Relaxed structures: I4/mmm Tb2O2Te(103) on R3m GeTe(11-20)

3 cells of Tb2O2Te(103) on 4 of GeTe(11-20), with [33-1] along [4-40-1]; the film is strained by +4.1% and −0.9% in the plane and −1.0% along its normal. The learned potential PET-MAD placed the film on the substrate, for up to three pairs of terminations. DFT then relaxed up to 6 Å on each side of the interface, with the rest of the substrate held and the rest of the film rigid, and the same atoms of each slab alone.

The interface (44 Ge, 48 O, 48 Tb and 68 Te atoms), relaxed in r2SCAN+rVV10:
208
Lattice="-8.358 6.0019 0 -8.92 -6.0019 0 0 0 57.6" pbc="T T F"
Te -9.135 -3.241 6.747
Te -13.173 2.761 6.747
Te -8.854 2.761 6.747
Te -4.534 2.761 6.747
Ge -13.258 0.068 7.017
Ge -8.939 0.068 7.017
Ge -4.619 0.068 7.017
Ge -0.3 0.068 7.017
Ge -11.16 -3.065 8.628
Ge -6.84 -3.065 8.628
Ge -10.879 2.937 8.628
Ge -6.559 2.937 8.628
Te -15.475 -0.219 8.821
Te -11.156 -0.219 8.821
Te -6.836 -0.219 8.821
Te -2.517 -0.219 8.821
Te -9.098 -3.207 11.014
Te -4.778 -3.207 11.014
Te -8.817 2.794 11.014
Te -4.497 2.795 11.014
Ge -9.007 -5.924 11.093
Ge -13.045 0.078 11.093
Ge -8.726 0.078 11.093
Ge -4.406 0.078 11.093
Ge -10.958 -3.014 13.078
Ge -6.638 -3.014 13.078
Te -15.426 -0.207 13.078
Te -11.106 -0.207 13.078
Te -6.787 -0.207 13.078
Te -2.467 -0.207 13.078
Ge -10.677 2.988 13.078
Ge -6.358 2.988 13.078
Te -9.087 -3.208 15.166
Te -4.768 -3.208 15.166
Ge -12.977 -0.013 15.166
Ge -8.658 -0.013 15.166
Ge -4.338 -0.013 15.166
Ge -0.019 -0.013 15.166
Te -8.806 2.794 15.166
Te -4.487 2.794 15.166
Ge -10.958 -3.014 17.254
Ge -6.638 -3.014 17.254
Te -15.426 -0.207 17.254
Te -11.106 -0.207 17.254
Te -6.787 -0.207 17.254
Te -2.467 -0.207 17.254
Ge -10.677 2.988 17.254
Ge -6.358 2.988 17.254
Te -9.087 -3.208 19.343
Te -4.768 -3.208 19.343
Ge -12.977 -0.013 19.343
Ge -8.658 -0.013 19.343
Ge -4.338 -0.013 19.343
Ge -0.019 -0.013 19.343
Te -8.806 2.794 19.343
Te -4.487 2.794 19.343
Ge -10.958 -3.014 21.431
Ge -6.638 -3.014 21.431
Te -15.426 -0.207 21.431
Te -11.106 -0.207 21.431
Te -6.787 -0.207 21.431
Te -2.467 -0.207 21.431
Ge -10.677 2.988 21.431
Ge -6.358 2.988 21.431
Ge -13.02 0.049 23.437
Ge -4.372 0.035 23.441
Ge -8.751 0.08 23.385
Te -9.084 -3.217 23.475
Ge -0.067 0.044 23.499
Te -13.147 2.772 23.49
Te -8.826 2.795 23.454
Te -4.493 2.797 23.464
Ge -6.484 3.009 25.58
Ge -6.754 -3.164 25.694
Ge -11.076 -3.1 25.724
Te -15.483 -0.186 25.651
Te -6.745 -0.224 25.742
Te -2.617 -0.205 25.664
Ge -10.92 2.934 25.717
Te -10.924 -0.23 25.779
Ge -8.762 0.11 27.504
Ge -4.583 0.177 27.52
Te -8.886 2.809 27.549
Te -4.537 2.885 27.472
Te -9.114 -3.234 27.633
Te -13.114 2.739 27.555
Ge -8.337 5.988 27.735
Ge -12.84 -0.023 27.924
O -11.864 -0.066 29.583
O -3.226 -2.04 30.049
O -3.063 1.82 30.022
Te -15.618 -0.267 30.094
Tb -12.708 -2.228 30.526
Tb -9.649 -0.197 30.53
Tb -9.455 3.814 30.542
Tb -9.854 -4.182 30.574
Tb -12.476 2.085 30.59
Te -6.96 -2.271 30.709
Tb -3.912 -0.084 30.717
Te -6.721 1.648 30.672
O -10.596 -2.107 31.198
O -10.357 1.808 31.209
O -1.738 -0.159 31.294
O -9.346 -4.178 32.734
O -9.185 -0.199 32.705
O -8.935 3.784 32.706
Te -12.901 -0.157 33.137
Tb -7.198 -4.227 33.319
Tb -7.019 -0.287 33.305
Tb -6.791 3.689 33.316
Tb -10.025 -2.156 33.43
Te -4.166 -2.168 33.418
Tb -9.801 1.845 33.424
Te -3.966 1.903 33.401
Tb -1.24 -0.175 33.464
O -16.369 -0.243 34.034
O -7.892 -2.231 34.112
O -7.674 1.76 34.094
O -6.604 -4.262 35.487
O -6.417 -0.26 35.487
O -6.23 3.741 35.487
Tb -13.015 -2.268 36.135
Tb -4.282 -0.267 36.135
Tb -12.828 1.733 36.135
Te -10.233 -4.267 36.188
Tb -7.266 -2.249 36.239
Te -10.046 -0.266 36.188
Tb -15.811 -0.249 36.239
Tb -7.078 1.752 36.239
Te -9.858 3.736 36.188
O -5.134 -2.257 36.887
O -13.679 -0.256 36.887
O -4.946 1.745 36.887
O -12.433 -2.261 38.305
O -3.7 -0.26 38.305
O -12.246 1.74 38.305
Te -7.516 -4.267 39.006
Tb -10.298 -2.268 38.952
Te -7.329 -0.266 39.006
Tb -1.565 -0.267 38.952
Tb -10.111 1.733 38.952
Te -7.142 3.736 39.006
Tb -4.549 -2.249 39.056
Tb -13.094 -0.249 39.056
Tb -4.362 1.752 39.056
O -11.15 -4.258 39.705
O -10.962 -0.256 39.705
O -10.775 3.745 39.705
O -9.716 -2.261 41.122
O -0.984 -0.26 41.122
O -9.529 1.74 41.122
Te -13.345 -2.266 41.824
Tb -7.581 -2.268 41.77
Tb -16.127 -0.267 41.77
Te -4.612 -0.266 41.824
Te -13.157 1.735 41.824
Tb -7.394 1.733 41.77
Tb -10.565 -4.25 41.874
Tb -10.378 -0.249 41.874
Tb -10.19 3.752 41.874
O -8.433 -4.258 42.523
O -8.246 -0.256 42.523
O -8.058 3.745 42.523
O -7 -2.261 43.94
O -15.545 -0.26 43.94
O -6.812 1.74 43.94
Te -10.628 -2.266 44.642
Tb -4.865 -2.268 44.588
Tb -13.41 -0.267 44.588
Te -1.895 -0.266 44.642
Te -10.441 1.735 44.642
Tb -4.677 1.733 44.588
Tb -7.848 -4.25 44.692
Tb -7.661 -0.249 44.692
Tb -7.474 3.752 44.692
O -5.529 -0.256 45.341
O -14.074 1.745 45.341
O -5.342 3.745 45.341
O -4.282 -2.276 46.726
O -12.828 -0.275 46.726
O -4.095 1.725 46.726
Tb -10.884 -4.35 47.307
Tb -10.697 -0.349 47.307
Tb -10.509 3.652 47.307
Te -7.886 -2.344 47.482
Tb -13.684 -2.239 47.509
Te -16.431 -0.344 47.482
Tb -4.952 -0.239 47.509
Te -7.699 1.657 47.482
Tb -13.497 1.762 47.509
O -11.509 -2.315 48.027
O -2.776 -0.314 48.027
O -11.321 1.686 48.027
O -10.355 -4.372 49.502
O -10.168 -0.371 49.502
O -9.981 3.631 49.502
Tb -11.05 -2.335 50.142
Tb -2.318 -0.335 50.142
Tb -10.863 1.666 50.142
Tb -8.294 -4.493 50.197
Tb -8.107 -0.492 50.197
Tb -7.919 3.51 50.197
Te -5.085 -2.086 50.294
Te -13.63 -0.086 50.294
Te -4.898 1.915 50.294
O -8.941 -2.441 50.88
O -8.754 1.56 50.88
O -8.566 5.561 50.88

The strained slab of I4/mmm Tb2O2Te(103) alone (48 O, 48 Tb and 24 Te atoms), relaxed in r2SCAN+rVV10:
120
Lattice="-8.358 6.0019 0 -8.92 -6.0019 0 0 0 34.56" pbc="T T F"
O -3.201 -2.086 6.78
O -11.746 -0.086 6.78
O -3.013 1.915 6.78
Te -7.057 -2.407 7.387
Te -15.604 -0.407 7.386
Te -6.87 1.594 7.387
Tb -9.804 -4.192 7.512
Tb -12.588 -2.029 7.466
Tb -9.617 -0.191 7.512
Tb -3.856 -0.028 7.467
Tb -12.401 1.973 7.467
Tb -9.43 3.811 7.512
O -10.514 -2.156 8.168
O -1.781 -0.155 8.169
O -10.326 1.846 8.169
O -9.361 -4.21 9.646
O -9.173 -0.209 9.646
O -8.986 3.793 9.646
Tb -7.176 -4.287 10.159
Te -4.23 -2.182 10.207
Tb -6.989 -0.286 10.159
Te -12.776 -0.181 10.206
Te -4.043 1.82 10.207
Tb -6.801 3.715 10.159
Tb -9.995 -2.174 10.374
Tb -1.262 -0.173 10.374
Tb -9.807 1.827 10.374
O -7.849 -2.251 10.953
O -16.394 -0.25 10.953
O -7.661 1.751 10.953
O -6.604 -4.27 12.354
O -6.416 -0.269 12.354
O -6.229 3.732 12.354
Tb -13.014 -2.276 13.002
Tb -4.282 -0.276 13.002
Tb -12.827 1.725 13.002
Te -10.232 -4.275 13.056
Tb -7.265 -2.258 13.106
Tb -15.81 -0.257 13.106
Te -10.045 -0.274 13.056
Tb -7.078 1.743 13.106
Te -9.858 3.727 13.056
O -5.133 -2.265 13.755
O -13.678 -0.265 13.755
O -4.946 1.736 13.755
O -12.432 -2.269 15.172
O -3.7 -0.269 15.172
O -12.245 1.732 15.172
Tb -10.297 -2.276 15.82
Tb -1.565 -0.276 15.82
Tb -10.11 1.725 15.82
Te -7.516 -4.275 15.874
Tb -4.548 -2.258 15.924
Tb -13.094 -0.257 15.924
Te -7.328 -0.274 15.874
Tb -4.361 1.743 15.924
Te -7.141 3.727 15.874
O -11.149 -4.266 16.572
O -10.962 -0.265 16.572
O -10.774 3.737 16.572
O -9.716 -2.269 17.99
O -0.983 -0.269 17.99
O -9.528 1.732 17.99
Tb -7.581 -2.276 18.638
Tb -16.126 -0.276 18.638
Tb -7.393 1.725 18.638
Tb -10.564 -4.259 18.742
Te -13.344 -2.275 18.692
Tb -10.377 -0.257 18.742
Te -4.612 -0.274 18.692
Te -13.157 1.727 18.692
Tb -10.19 3.744 18.742
O -8.432 -4.266 19.39
O -8.245 -0.265 19.39
O -8.058 3.737 19.39
O -6.999 -2.269 20.808
O -15.544 -0.269 20.808
O -6.812 1.732 20.808
Te -10.627 -2.275 21.509
Tb -4.864 -2.276 21.456
Tb -13.409 -0.276 21.456
Te -1.895 -0.274 21.509
Te -10.44 1.727 21.509
Tb -4.677 1.725 21.456
Tb -7.847 -4.259 21.56
Tb -7.66 -0.257 21.56
Tb -7.473 3.744 21.56
O -5.528 -0.265 22.208
O -14.073 1.736 22.208
O -5.341 3.737 22.208
O -4.282 -2.284 23.593
O -12.827 -0.284 23.593
O -4.094 1.717 23.593
Tb -10.883 -4.359 24.175
Tb -10.696 -0.357 24.175
Tb -10.509 3.644 24.175
Te -7.885 -2.353 24.349
Te -16.43 -0.352 24.349
Te -7.698 1.649 24.349
Tb -13.684 -2.248 24.376
Tb -4.951 -0.247 24.376
Tb -13.496 1.754 24.376
O -11.508 -2.323 24.895
O -2.775 -0.323 24.895
O -11.321 1.678 24.895
O -10.355 -4.38 26.37
O -10.167 -0.379 26.37
O -9.98 3.622 26.37
Tb -11.05 -2.344 27.01
Tb -2.317 -0.343 27.01
Tb -10.862 1.658 27.01
Tb -8.293 -4.502 27.065
Tb -8.106 -0.5 27.065
Tb -7.919 3.501 27.065
Te -5.084 -2.095 27.161
Te -13.63 -0.094 27.161
Te -4.897 1.907 27.161
O -8.94 -2.45 27.747
O -8.753 1.552 27.747
O -8.565 5.553 27.747
